Relaxed structures from a DFT study of Ag on Ru's site in Ru (P63/mmc)

They can include metastable forms and reference structures, such as a clean host or a free molecule. Learned potentials proposed many of the starting structures, and made any amorphous part.

A periodic cell (AgRu95), relaxed in PBEsol:
96
Lattice="10.764 0 0 -5.382 9.3219 0 0 0 12.7418" pbc="T T T"
Ru 2.725 1.549 1.057
Ru 8.047 1.549 1.057
Ag 0.004 1.555 1.057
Ru 5.386 1.554 1.057
Ru -1.352 3.914 1.057
Ru 1.359 3.914 1.057
Ru 4.041 3.886 1.057
Ru 6.73 3.886 1.057
Ru -2.687 6.217 1.057
Ru 0.004 6.218 1.057
Ru 2.693 6.216 1.056
Ru 5.386 6.215 1.057
Ru -4.013 8.523 1.057
Ru -1.341 8.545 1.056
Ru 1.348 8.545 1.057
Ru 4.02 8.523 1.057
Ru 1.363 0.77 3.227
Ru 4.043 0.78 3.186
Ru 6.728 0.78 3.185
Ru 9.408 0.77 3.227
Ru 0.004 3.125 3.227
Ru 2.693 3.108 3.179
Ru 5.386 3.111 3.183
Ru 8.078 3.108 3.179
Ru -1.345 5.44 3.185
Ru 1.352 5.44 3.186
Ru 4.042 5.438 3.183
Ru 6.729 5.438 3.184
Ru -2.688 7.766 3.186
Ru 0.004 7.77 3.182
Ru 2.695 7.766 3.185
Ru 5.385 7.771 3.178
Ru 0.004 1.555 5.313
Ru 2.697 1.552 5.307
Ru 5.386 1.555 5.304
Ru 8.074 1.552 5.307
Ru -1.341 3.889 5.307
Ru 1.348 3.889 5.307
Ru 4.038 3.884 5.303
Ru 6.733 3.884 5.303
Ru -2.687 6.216 5.304
Ru 0.004 6.216 5.303
Ru 2.694 6.216 5.303
Ru 5.386 6.218 5.303
Ru -4.029 8.546 5.307
Ru -1.342 8.546 5.302
Ru 1.349 8.546 5.303
Ru 4.036 8.546 5.306
Ru 1.351 0.777 7.427
Ru 4.04 0.781 7.428
Ru 6.731 0.781 7.427
Ru 9.42 0.777 7.428
Ru 0.004 3.111 7.428
Ru 2.696 3.109 7.428
Ru 5.386 3.11 7.428
Ru 8.075 3.109 7.428
Ru -1.344 5.438 7.427
Ru 1.351 5.438 7.428
Ru 4.041 5.438 7.427
Ru 6.73 5.439 7.428
Ru -2.69 7.768 7.428
Ru 0.004 7.769 7.428
Ru 2.697 7.768 7.428
Ru 5.386 7.768 7.428
Ru 0.004 1.555 9.542
Ru 2.697 1.552 9.549
Ru 8.074 1.552 9.549
Ru -1.341 3.889 9.549
Ru 1.348 3.889 9.549
Ru -4.029 8.546 9.549
Ru 4.036 8.546 9.549
Ru 5.386 1.555 9.551
Ru 4.038 3.884 9.553
Ru 6.733 3.884 9.553
Ru -2.687 6.216 9.551
Ru 0.004 6.216 9.553
Ru 2.694 6.216 9.551
Ru 5.386 6.218 9.553
Ru -1.342 8.546 9.552
Ru 1.349 8.546 9.553
Ru 1.363 0.77 11.628
Ru 9.408 0.77 11.629
Ru 0.003 3.125 11.629
Ru 4.043 0.78 11.67
Ru 6.728 0.78 11.669
Ru 2.694 3.108 11.677
Ru 5.385 3.111 11.672
Ru 8.078 3.108 11.677
Ru -1.345 5.44 11.67
Ru 1.352 5.44 11.67
Ru 4.042 5.438 11.672
Ru 6.729 5.438 11.672
Ru -2.688 7.766 11.67
Ru 0.004 7.769 11.674
Ru 2.695 7.766 11.67
Ru 5.386 7.771 11.677
